Relaxed structures from a DFT study of interstitial H in amorphous In-Ga-Zn oxide (In:Ga:Zn = 2:3:1)

They can include metastable forms and reference structures, such as a clean host or a free molecule. Learned potentials proposed many of the starting structures, and made any amorphous part.

A periodic cell (Ga36HIn24O102Zn12, charge -1), relaxed in r2SCAN:
175
Lattice="12.9499 0 0 0 12.9499 0 0 0 12.9499" pbc="T T T"
O 11.68 9.576 0.021
O 7.903 6.345 0.153
In 11.617 3.17 0.267
O 0.3 7.011 0.279
Zn 9.928 10.274 0.486
Ga 12.926 12.825 0.504
O 0.246 1.731 0.555
O 6.279 8.812 0.576
O 5.044 0.799 0.708
Zn 9.609 5.596 0.734
O 6.656 11.4 0.949
O 1.366 11.741 1.127
In 6.546 5.144 1.226
O 3.057 5.548 1.379
In 2.949 0.286 1.536
O 2.572 2.507 1.511
Ga 8.393 2.508 1.517
O 9.436 11.878 1.483
O 10.16 2.06 1.582
O 5.457 3.372 1.632
In 12.107 8.294 1.645
In 1.013 5.617 1.832
O 12.514 4.144 1.928
O 10.436 6.843 1.88
O 2.005 8.623 1.902
Ga 7.765 12.452 1.902
In 3.902 7.693 2.087
Ga 6.597 9.828 2.115
O 11.965 12.654 2.077
O 8.293 4.258 2.168
O 10.163 9.49 2.322
O 7.48 1.189 2.459
Zn 5.571 1.466 2.541
O 5.605 6.462 2.52
In 0.761 2.485 2.724
In 3.704 3.963 2.707
O 4.921 9.523 2.818
Ga 10.855 0.992 2.901
O 7.701 8.434 2.968
O 4.231 12.507 3.038
Ga 9.485 7.924 3.055
In 0.557 11.616 3.149
O 0.165 6.952 3.185
O 12.788 9.579 3.237
O 1.628 0.583 3.285
Ga 9.596 11.052 3.254
O 7.604 11.169 3.356
O 1.747 4.255 3.578
Ga 1.503 8.591 3.738
Ga 6.683 7.144 3.832
Ga 4.014 10.811 3.761
O 12.072 1.993 3.87
O 4.463 2.161 3.957
Zn 11.777 5.862 4.016
Ga 8.558 4.261 4.059
O 3.076 7.599 4.075
O 10.033 12.745 4.057
O 2.214 10.582 4.197
Zn 3.24 0.721 4.443
O 9.333 2.481 4.422
O 8.111 6.117 4.372
O 4.464 4.805 4.57
O 10.626 7.556 4.55
O 10.233 4.921 4.75
O 7.041 3.441 4.915
O 10.027 10.311 4.884
Zn 6.849 11.63 5.149
Ga 5.214 3.279 5.244
In 11.817 9.275 5.166
O 12.538 11.556 5.205
O 5.811 7.696 5.323
O 4.96 11.051 5.327
In 11.167 3.06 5.426
Ga 1.597 4.438 5.427
Ga 7.994 1.939 5.573
O 12.719 4.695 5.649
In 4.027 6.56 5.594
O 0.818 8.694 5.606
O 6.859 0.524 5.719
Ga 9.466 6.573 5.729
Ga 10.919 12.469 5.686
O 2.566 3.012 5.964
O 2.669 0.111 6.142
O 8.628 8.216 6.225
In 1.41 11.374 6.246
O 2.075 6.008 6.316
O 11.279 1.145 6.456
Ga 6.837 8.487 6.647
Ga 9.36 9.972 6.586
O 7.513 10.416 6.605
Ga 1.124 7.492 6.93
O 5.288 2.742 7.015
Ga 4.332 10.751 7.008
Ga 2.335 1.671 7.123
H 12.81 1.335 7.177
O 9.992 11.748 7.152
O 8.588 2.345 7.291
O 11.122 9.365 7.252
Zn 5.853 0.769 7.386
O 2.67 10.219 7.381
O 11.128 3.634 7.487
Ga 12.247 5.066 7.518
O 9.768 6.069 7.457
O 4.563 5.976 7.555
O 12.392 6.955 7.573
O 5.374 9.295 7.613
O 0.582 1.631 7.785
Ga 4.955 4.234 8.136
O 0.489 11.674 8.135
O 5.133 12.035 8.113
O 6.99 7.404 8.219
In 10.463 1.855 8.301
Zn 6.629 10.75 8.336
O 2.13 7.785 8.441
In 11.501 11.131 8.499
Ga 8.7 6.937 8.649
O 0.643 4.7 8.713
O 3.011 1.155 8.762
Ga 7.581 2.649 8.821
O 3.336 3.885 8.915
O 7 0.903 9.021
In 2.439 5.774 9.049
In 5.007 7.724 9.015
Ga 11.592 7.981 8.972
O 6.478 4.07 9.177
O 9.718 8.416 9.296
O 11.463 0.33 9.37
In 2.056 9.77 9.441
In 1.018 0.294 9.468
O 12.627 9.441 9.63
O 7.924 10.903 9.668
O 9.094 2.751 9.912
Zn 4.257 12.783 9.868
Ga 3.179 2.522 10.128
Zn 12.947 3.548 10.13
O 4.011 9.217 10.082
O 8.599 5.853 10.15
O 4.491 6.063 10.204
O 2.469 11.808 10.15
In 10.402 4.744 10.345
Ga 7.429 12.604 10.317
O 11.711 6.713 10.426
Ga 9.174 9.783 10.418
O 10.648 10.924 10.543
O 1.276 2.112 10.631
O 4.748 1.716 10.686
In 6.604 5.641 10.687
O 1.855 6.267 11.025
O 6.448 7.835 11.004
O 5.821 12.123 11.056
Ga 10.81 12.872 11.07
O 8.886 0.183 11.279
Ga 12.445 10.17 11.433
Ga 0.105 6.141 11.559
O 1.347 9.768 11.632
Ga 9.088 2.082 11.657
O 12.466 12.148 11.791
O 10.875 1.638 11.867
O 3.155 3.485 11.917
O 0.008 4.322 11.975
In 4.84 9.137 11.957
In 3.54 5.636 12.144
O 8.851 9.276 12.143
Zn 2.314 11.493 12.124
O 5.618 4.773 12.309
O 9.959 4.217 12.437
O 2.524 0.536 12.46
In 5.233 2.604 12.501
Ga 7.56 8.022 12.486
Ga 1.844 2.271 12.571
O 7.643 2.441 12.754
O 4.031 10.873 12.849
Ga 5.352 12.129 12.82
O 3.673 7.677 12.874
Zn 1.801 8.424 12.932

A periodic cell (Ga36HIn24O102Zn12, charge -1), relaxed in HSE06:
175
Lattice="12.9499 0 0 0 12.9499 0 0 0 12.9499" pbc="T T T"
O 11.689 9.561 0.008
O 7.896 6.357 0.177
In 11.619 3.164 0.259
O 0.315 7.001 0.301
O 0.239 1.722 0.546
Zn 9.934 10.266 0.477
Ga 12.928 12.821 0.504
O 6.301 8.843 0.56
O 5.023 0.804 0.698
Zn 9.616 5.641 0.731
O 6.635 11.418 0.97
O 1.366 11.742 1.13
In 6.544 5.141 1.226
O 3.046 5.54 1.385
In 2.93 0.297 1.533
O 2.559 2.506 1.511
Ga 8.409 2.512 1.514
O 9.426 11.88 1.475
O 10.171 2.07 1.599
O 5.429 3.387 1.614
In 12.112 8.295 1.64
In 1.012 5.607 1.839
O 12.539 4.127 1.905
O 10.443 6.886 1.877
O 2.022 8.623 1.916
Ga 7.764 12.455 1.906
In 3.902 7.688 2.107
Ga 6.593 9.835 2.116
O 11.977 12.648 2.081
O 8.265 4.246 2.18
O 10.171 9.513 2.313
O 7.475 1.195 2.437
Zn 5.571 1.493 2.516
O 5.619 6.474 2.508
In 0.756 2.486 2.717
In 3.687 3.958 2.706
O 4.918 9.524 2.817
Ga 10.877 0.991 2.896
O 7.709 8.438 2.967
O 4.193 12.494 3.023
Ga 9.5 7.961 3.059
In 0.567 11.602 3.144
O 0.177 6.949 3.18
O 12.791 9.571 3.233
Ga 9.601 11.07 3.243
O 1.611 0.587 3.271
O 7.607 11.176 3.354
O 1.74 4.246 3.582
Ga 1.49 8.559 3.742
Ga 6.694 7.147 3.827
Ga 3.997 10.804 3.758
O 12.071 2.013 3.867
O 4.461 2.163 3.947
Ga 8.552 4.26 4.064
Zn 11.789 5.894 4.063
O 3.084 7.597 4.085
O 10.054 12.75 4.052
O 2.201 10.585 4.213
Zn 3.229 0.717 4.421
O 9.324 2.495 4.45
O 8.1 6.107 4.383
O 4.454 4.802 4.558
O 10.624 7.566 4.553
O 10.233 4.925 4.735
O 7.034 3.442 4.925
O 10.025 10.302 4.855
Zn 6.836 11.632 5.149
Ga 5.209 3.28 5.236
In 11.819 9.295 5.165
O 12.545 11.56 5.199
O 5.818 7.681 5.32
O 4.941 11.051 5.324
In 11.162 3.073 5.417
Ga 1.594 4.454 5.428
Ga 7.986 1.952 5.593
In 4.036 6.55 5.591
O 0.795 8.653 5.598
O 6.865 0.528 5.726
O 12.72 4.723 5.66
Ga 9.451 6.579 5.719
Ga 10.935 12.49 5.683
O 2.556 3.033 5.975
O 2.648 0.13 6.127
O 8.624 8.224 6.207
O 2.084 6.02 6.31
In 1.406 11.4 6.252
O 11.283 1.163 6.452
Ga 6.841 8.482 6.641
Ga 9.362 9.982 6.555
O 7.512 10.409 6.597
Ga 1.111 7.48 6.942
O 5.277 2.755 7.007
Ga 4.325 10.733 7.006
Ga 2.325 1.683 7.111
O 9.997 11.757 7.125
H 12.802 1.346 7.179
O 11.112 9.396 7.223
O 8.58 2.336 7.312
Zn 5.853 0.763 7.384
O 9.739 6.056 7.435
O 2.653 10.242 7.394
O 11.135 3.634 7.463
Ga 12.249 5.064 7.536
O 4.588 5.982 7.547
O 12.386 6.956 7.621
O 5.365 9.279 7.602
O 0.579 1.634 7.778
Ga 4.953 4.24 8.132
O 0.457 11.711 8.113
O 5.129 12.02 8.105
O 7.013 7.439 8.235
In 10.465 1.876 8.294
Zn 6.626 10.736 8.322
O 2.116 7.776 8.452
In 11.493 11.126 8.476
O 3.007 1.166 8.747
O 0.656 4.712 8.719
Ga 8.716 6.926 8.652
Ga 7.572 2.639 8.836
O 3.345 3.906 8.933
O 6.983 0.897 9.029
In 5.032 7.713 9.015
In 2.437 5.781 9.079
Ga 11.629 7.951 9.056
O 6.47 4.063 9.179
O 9.755 8.387 9.311
In 1.034 0.299 9.44
O 11.441 0.347 9.359
In 2.082 9.752 9.455
O 12.645 9.446 9.632
O 7.913 10.878 9.667
O 9.074 2.72 9.925
Zn 4.26 12.786 9.863
Ga 3.168 2.527 10.121
Zn 12.93 3.551 10.131
O 8.595 5.831 10.144
O 4.025 9.188 10.086
O 2.457 11.803 10.133
O 4.499 6.069 10.206
Ga 7.428 12.583 10.305
In 10.398 4.713 10.365
Ga 9.189 9.774 10.401
O 11.739 6.717 10.494
O 10.656 10.921 10.506
O 1.28 2.105 10.615
O 4.724 1.721 10.695
In 6.604 5.63 10.684
O 6.447 7.81 11.018
O 1.872 6.259 11.051
O 5.826 12.14 11.061
Ga 10.816 12.868 11.052
O 8.887 0.147 11.264
Ga 12.461 10.169 11.431
Ga 0.127 6.109 11.596
O 1.36 9.759 11.633
Ga 9.071 2.025 11.65
O 12.447 12.131 11.804
O 10.852 1.615 11.892
O 3.151 3.486 11.923
O 0.06 4.291 11.998
In 4.842 9.114 11.963
O 8.859 9.269 12.123
Zn 2.321 11.495 12.116
In 3.553 5.632 12.155
O 5.626 4.767 12.306
O 2.501 0.538 12.467
In 5.195 2.609 12.501
O 10.002 4.258 12.466
Ga 7.565 8.024 12.483
Ga 1.826 2.276 12.561
O 7.665 2.435 12.756
O 4.043 10.864 12.812
Ga 5.349 12.13 12.82
O 3.693 7.663 12.895
Zn 1.814 8.414 12.945
